Relaxed structures from a DFT study of O on C's site next to Sn on C's site in C (Fd-3m)

They can include metastable forms, forms that only their symmetry keeps from distorting, and reference structures, such as a clean host or a free molecule. Many lattices were held, and may come from another functional. Learned potentials proposed many of the starting structures, and made any amorphous part.

A supercell with the defect (214 C, 1 O and 1 Sn atoms, charge -2), relaxed in r2SCAN:
216
Lattice="0 0 10.6793 0 -10.6793 0 10.6793 0 0" pbc="T T T"
C 4.013 -10.227 0.447
C 4.026 -6.655 0.449
C 2.228 -4.878 0.445
C 5.778 -4.9 0.444
C 9.344 -4.891 0.447
C 0.43 -3.096 0.429
C 3.999 -3.109 0.44
C 7.53 -3.146 0.435
C 2.215 -1.313 0.432
C 5.782 -1.333 0.44
C 7.546 -10.206 0.5
C 5.788 -8.454 0.453
C 2.291 -8.395 0.458
C 9.341 -8.385 0.533
C 0.458 -6.652 0.458
C 7.57 -6.667 0.459
C 9.19 -1.429 0.539
C 0.624 -10.018 0.622
C 3.14 -9.325 1.348
C 4.904 -7.556 1.34
C 3.121 -5.769 1.337
C 6.674 -5.783 1.337
C 10.239 -5.766 1.347
C 1.328 -3.985 1.328
C 4.888 -4.002 1.331
C 8.445 -4.01 1.335
C 3.103 -2.213 1.324
C 6.659 -2.229 1.335
C 10.201 -2.222 1.334
C 4.891 -0.441 1.335
C 6.649 -9.347 1.369
C 10.279 -9.255 1.427
C 1.355 -7.53 1.354
C 8.468 -7.511 1.392
C 8.4 -0.466 1.388
C 1.361 -0.401 1.36
C 5.765 -10.23 2.245
C 9.349 -10.224 2.247
C 4.017 -8.444 2.234
C 7.564 -8.443 2.247
C 2.235 -6.653 2.234
C 5.79 -6.672 2.229
C 0.446 -4.879 2.227
C 4.004 -4.887 2.224
C 7.561 -4.896 2.227
C 2.216 -3.101 2.216
C 5.773 -3.117 2.219
C 9.34 -3.125 2.235
C 0.433 -1.314 2.214
C 3.997 -1.33 2.218
C 2.253 -10.224 2.253
C 0.458 -8.396 2.289
C 9.346 -6.638 2.262
C 7.528 -1.336 2.259
C 1.347 -9.325 3.14
C 4.89 -9.341 3.125
C 8.453 -9.338 3.129
C 3.121 -7.554 3.121
C 6.675 -7.561 3.126
C 1.338 -5.769 3.12
C 4.895 -5.783 3.115
C 8.455 -5.772 3.131
C 3.109 -3.997 3.109
C 6.667 -4.01 3.108
C 10.228 -4.004 3.12
C 1.325 -2.213 3.103
C 4.882 -2.227 3.104
C 8.441 -2.232 3.12
C 3.12 -0.435 3.12
C 6.649 -0.449 3.131
C 10.231 -0.437 3.121
C 10.242 -7.528 3.154
C 0.447 -10.228 4.013
C 3.998 -10.232 3.998
C 7.556 -10.237 4.008
C 5.785 -8.453 4.009
C 2.235 -8.444 4.016
C 9.347 -8.448 4.021
C 0.45 -6.656 4.024
C 4.009 -6.671 4.008
C 7.566 -6.675 4.015
C 2.225 -4.887 4.003
C 5.782 -4.9 4.003
C 9.342 -4.897 4.008
C 0.44 -3.109 3.998
C 3.996 -3.115 3.996
C 7.554 -3.131 3.996
C 2.218 -1.33 3.997
C 5.762 -1.341 3.996
C 9.338 -1.339 4.002
C 3.125 -9.341 4.89
C 6.666 -9.349 4.891
C 10.234 -9.344 4.904
C 1.341 -7.556 4.903
C 4.899 -7.565 4.899
C 8.456 -7.568 4.906
C 3.116 -5.782 4.895
C 6.674 -5.794 4.898
C 10.236 -5.781 4.9
C 1.332 -4.001 4.888
C 4.887 -4.012 4.887
C 8.449 -4.026 4.881
C 3.104 -2.226 4.882
C 6.655 -2.245 4.87
C 10.228 -2.229 4.887
C 8.444 -0.456 4.887
C 1.335 -0.441 4.892
C 4.867 -0.449 4.867
C 5.737 -10.247 5.736
C 9.333 -3.151 5.749
C 7.533 -1.366 5.739
C 2.244 -10.229 5.766
C 9.336 -10.245 5.786
C 0.454 -8.453 5.787
C 4.01 -8.452 5.785
C 7.57 -8.467 5.793
C 2.23 -6.672 5.789
C 5.791 -6.684 5.79
C 9.352 -6.677 5.789
C 0.445 -4.9 5.777
C 4.004 -4.899 5.782
C 7.562 -4.914 5.783
C 2.22 -3.116 5.773
C 5.773 -3.131 5.773
C 0.439 -1.333 5.783
C 3.996 -1.34 5.763
C 1.367 -9.347 6.65
C 8.433 -2.292 6.607
C 6.577 -0.477 6.578
C 8.444 -9.382 6.675
C 4.892 -9.349 6.666
C 3.127 -7.56 6.675
C 6.685 -7.579 6.684
C 10.239 -7.563 6.677
C 1.339 -5.781 6.673
C 4.898 -5.793 6.674
C 8.457 -5.802 6.68
C 3.109 -4.009 6.667
C 6.664 -4.03 6.665
C 10.232 -4.028 6.653
C 1.334 -2.229 6.66
C 4.871 -2.245 6.656
C 3.13 -0.449 6.65
C 10.216 -0.448 6.677
C 7.419 -10.322 7.423
C 0.498 -10.203 7.549
C 7.544 -3.152 7.543
C 0.436 -3.145 7.53
C 5.741 -1.364 7.533
C 9.294 -1.433 7.471
C 2.257 -1.334 7.53
C 4.008 -10.236 7.556
C 5.795 -8.468 7.569
C 9.398 -8.472 7.599
C 2.249 -8.441 7.564
C 0.462 -6.664 7.568
C 4.017 -6.675 7.565
C 7.58 -6.701 7.579
C 2.23 -4.894 7.56
C 5.784 -4.913 7.562
C 9.345 -4.908 7.561
C 3.997 -3.13 7.554
C 8.206 -0.665 8.2
C 6.677 -9.386 8.444
C 10.472 -9.202 8.4
C 1.335 -4.009 8.445
C 4.884 -4.023 8.448
C 8.447 -4.02 8.447
C 6.614 -2.284 8.434
C 10.23 -2.267 8.399
C 3.12 -2.231 8.442
C 1.385 -0.463 8.403
C 4.886 -0.455 8.444
C 3.129 -9.337 8.454
C 4.908 -7.568 8.455
C 8.485 -7.597 8.482
C 1.397 -7.506 8.468
C 3.135 -5.769 8.455
C 6.682 -5.802 8.457
C 10.241 -5.786 8.458
O 8.812 -10.361 8.718
C 0.535 -1.428 9.192
C 2.247 -10.223 9.349
C 5.785 -10.245 9.337
C 0.539 -8.378 9.342
C 4.022 -8.447 9.347
C 2.266 -6.635 9.345
C 0.448 -4.89 9.343
C 4.012 -4.895 9.341
C 7.562 -4.908 9.344
C 2.235 -3.124 9.339
C 5.754 -3.146 9.332
C 9.335 -3.126 9.336
C 7.48 -1.419 9.301
C 4.002 -1.338 9.338
C 7.605 -8.484 9.391
C 5.792 -6.679 9.35
C 9.359 -6.679 9.357
Sn 10.024 -0.028 10.034
C 4.903 -9.344 10.235
C 6.681 -7.569 10.237
C 3.156 -7.527 10.242
C 1.348 -5.765 10.238
C 4.903 -5.782 10.235
C 8.459 -5.786 10.24
C 3.121 -4.004 10.227
C 6.654 -4.027 10.232
C 10.229 -4 10.229
C 8.399 -2.266 10.233
C 1.333 -2.221 10.2
C 4.888 -2.228 10.228
C 3.12 -0.437 10.231
C 6.675 -0.446 10.221
C 1.428 -9.253 10.279
C 10.256 -7.539 10.255
C 8.404 -9.225 10.46

A supercell with the defect (215 C and 1 Sn atoms), relaxed in r2SCAN:
216
Lattice="0 0 10.6793 0 -10.6793 0 10.6793 0 0" pbc="T T T"
C 4.201 -6.871 0.248
C 2.029 -4.699 0.249
C 0.439 -10.239 0.444
C 4.008 -10.241 0.441
C 7.575 -10.245 0.444
C 2.226 -8.472 0.445
C 5.83 -8.5 0.443
C 9.34 -8.461 0.444
C 0.428 -6.674 0.445
C 7.571 -6.678 0.441
C 5.802 -4.895 0.445
C 9.338 -4.892 0.441
C 0.4 -3.07 0.444
C 4.005 -3.098 0.445
C 7.569 -3.109 0.444
C 2.222 -1.329 0.441
C 5.791 -1.331 0.444
C 9.334 -1.325 0.444
C 3.115 -9.355 1.335
C 6.698 -9.367 1.332
C 10.211 -9.367 1.338
C 4.954 -7.624 1.307
C 8.455 -7.568 1.335
Sn 3.115 -5.785 1.334
C 6.685 -5.785 1.335
C 10.224 -5.785 1.335
C 8.455 -4.001 1.335
C 1.276 -3.946 1.308
C 3.115 -2.214 1.335
C 6.698 -2.202 1.338
C 10.212 -2.202 1.332
C 1.332 -0.445 1.335
C 4.898 -0.445 1.335
C 8.455 -0.445 1.335
C 1.275 -7.624 1.362
C 4.954 -3.945 1.362
C 2.222 -10.241 2.228
C 5.791 -10.239 2.225
C 9.335 -10.245 2.225
C 0.4 -8.5 2.225
C 4.005 -8.472 2.224
C 7.569 -8.461 2.225
C 5.802 -6.674 2.224
C 9.338 -6.678 2.228
C 0.428 -4.895 2.224
C 7.571 -4.892 2.228
C 2.225 -3.098 2.224
C 5.83 -3.07 2.225
C 9.34 -3.109 2.225
C 0.439 -1.331 2.225
C 4.008 -1.329 2.228
C 7.575 -1.325 2.225
C 2.029 -6.87 2.42
C 4.2 -4.699 2.42
C 1.325 -9.364 3.124
C 4.897 -9.349 3.116
C 8.452 -9.349 3.118
C 6.68 -7.566 3.116
C 10.215 -7.574 3.124
C 8.455 -5.785 3.118
C 6.694 -3.995 3.124
C 10.23 -4.003 3.116
C 1.333 -2.22 3.116
C 4.904 -2.205 3.124
C 8.457 -2.221 3.118
C 3.115 -0.445 3.118
C 6.679 -0.443 3.118
C 10.23 -0.448 3.118
C 3.088 -7.624 3.174
C 1.276 -5.812 3.174
C 4.954 -5.757 3.174
C 3.142 -3.945 3.174
C 0.439 -10.243 4.01
C 4.006 -10.239 4.01
C 7.564 -10.234 4.006
C 2.224 -8.5 4.049
C 5.785 -8.455 4.004
C 9.336 -8.461 4.01
C 0.4 -6.676 4.049
C 4.005 -6.674 4.021
C 7.569 -6.676 4.01
C 2.226 -4.895 4.021
C 5.83 -4.894 4.049
C 9.34 -4.894 4.01
C 0.445 -3.115 4.004
C 4.006 -3.07 4.049
C 7.573 -3.109 4.01
C 2.224 -1.331 4.01
C 5.791 -1.327 4.01
C 9.345 -1.336 4.006
C 3.112 -9.367 4.918
C 6.675 -9.345 4.895
C 10.231 -9.348 4.898
C 1.325 -7.574 4.914
C 4.897 -7.566 4.899
C 8.452 -7.568 4.899
C 3.115 -5.785 4.905
C 6.698 -5.782 4.917
C 10.212 -5.788 4.917
C 1.333 -4.003 4.899
C 4.904 -3.995 4.914
C 8.457 -4.002 4.899
C 3.118 -2.202 4.917
C 6.678 -2.222 4.898
C 10.234 -2.225 4.895
C 1.332 -0.448 4.899
C 4.898 -0.443 4.899
C 8.455 -0.445 4.896
C 2.225 -10.245 5.794
C 5.787 -10.234 5.784
C 9.343 -10.236 5.786
C 0.439 -8.461 5.792
C 4.006 -8.461 5.789
C 7.564 -8.457 5.784
C 2.222 -6.678 5.791
C 5.791 -6.676 5.789
C 9.334 -6.675 5.794
C 0.439 -4.894 5.789
C 4.008 -4.892 5.791
C 7.575 -4.895 5.794
C 2.224 -3.109 5.789
C 5.791 -3.109 5.792
C 9.345 -3.113 5.784
C 0.443 -1.336 5.784
C 4.005 -1.325 5.794
C 7.566 -1.334 5.786
C 1.332 -9.349 6.677
C 4.898 -9.349 6.672
C 8.455 -9.346 6.674
C 3.115 -7.568 6.674
C 6.679 -7.568 6.672
C 10.23 -7.568 6.677
C 1.332 -5.785 6.674
C 4.898 -5.785 6.674
C 8.455 -5.785 6.674
C 3.115 -4.001 6.674
C 6.679 -4.001 6.677
C 10.23 -4.001 6.672
C 1.332 -2.221 6.672
C 4.898 -2.221 6.677
C 8.455 -2.223 6.674
C 3.115 -0.445 6.674
C 6.676 -0.445 6.674
C 10.233 -0.445 6.674
C 0.443 -10.234 7.564
C 4.005 -10.245 7.554
C 7.566 -10.236 7.563
C 2.224 -8.461 7.559
C 5.791 -8.461 7.556
C 9.345 -8.457 7.564
C 0.439 -6.676 7.559
C 4.008 -6.678 7.558
C 7.575 -6.675 7.554
C 2.222 -4.892 7.558
C 5.791 -4.894 7.559
C 9.335 -4.894 7.554
C 0.439 -3.109 7.556
C 4.006 -3.109 7.559
C 7.564 -3.113 7.564
C 2.225 -1.325 7.554
C 5.787 -1.336 7.564
C 9.343 -1.334 7.563
C 3.118 -9.367 8.431
C 1.333 -7.566 8.449
C 4.905 -7.574 8.434
C 8.457 -7.568 8.45
C 3.115 -5.785 8.443
C 6.698 -5.788 8.431
C 10.212 -5.782 8.431
C 1.325 -3.995 8.434
C 4.897 -4.003 8.449
C 8.452 -4.001 8.45
C 3.112 -2.202 8.431
C 1.332 -0.443 8.45
C 4.898 -0.448 8.45
C 6.678 -9.348 8.451
C 10.234 -9.345 8.454
C 6.675 -2.225 8.454
C 10.231 -2.222 8.451
C 8.455 -0.445 8.453
C 2.224 -10.239 9.338
C 5.791 -10.243 9.338
C 9.345 -10.234 9.342
C 0.445 -8.455 9.344
C 4.006 -8.5 9.299
C 7.573 -8.461 9.338
C 2.226 -6.674 9.327
C 5.83 -6.676 9.299
C 9.34 -6.676 9.338
C 0.4 -4.894 9.299
C 4.005 -4.895 9.327
C 7.569 -4.894 9.338
C 2.224 -3.07 9.299
C 5.785 -3.115 9.344
C 9.336 -3.109 9.338
C 0.439 -1.327 9.338
C 4.006 -1.331 9.338
C 7.564 -1.335 9.342
C 4.905 -9.364 10.224
C 1.333 -9.349 10.232
C 8.457 -9.349 10.231
C 3.142 -7.624 10.175
C 6.695 -7.574 10.224
C 10.23 -7.566 10.232
C 1.275 -5.757 10.175
C 4.954 -5.812 10.175
C 8.455 -5.785 10.231
C 6.68 -4.003 10.232
C 10.215 -3.995 10.224
C 3.088 -3.945 10.175
C 1.325 -2.205 10.224
C 4.897 -2.22 10.232
C 8.452 -2.221 10.231
C 3.115 -0.445 10.231
C 6.679 -0.448 10.231
C 10.23 -0.443 10.231
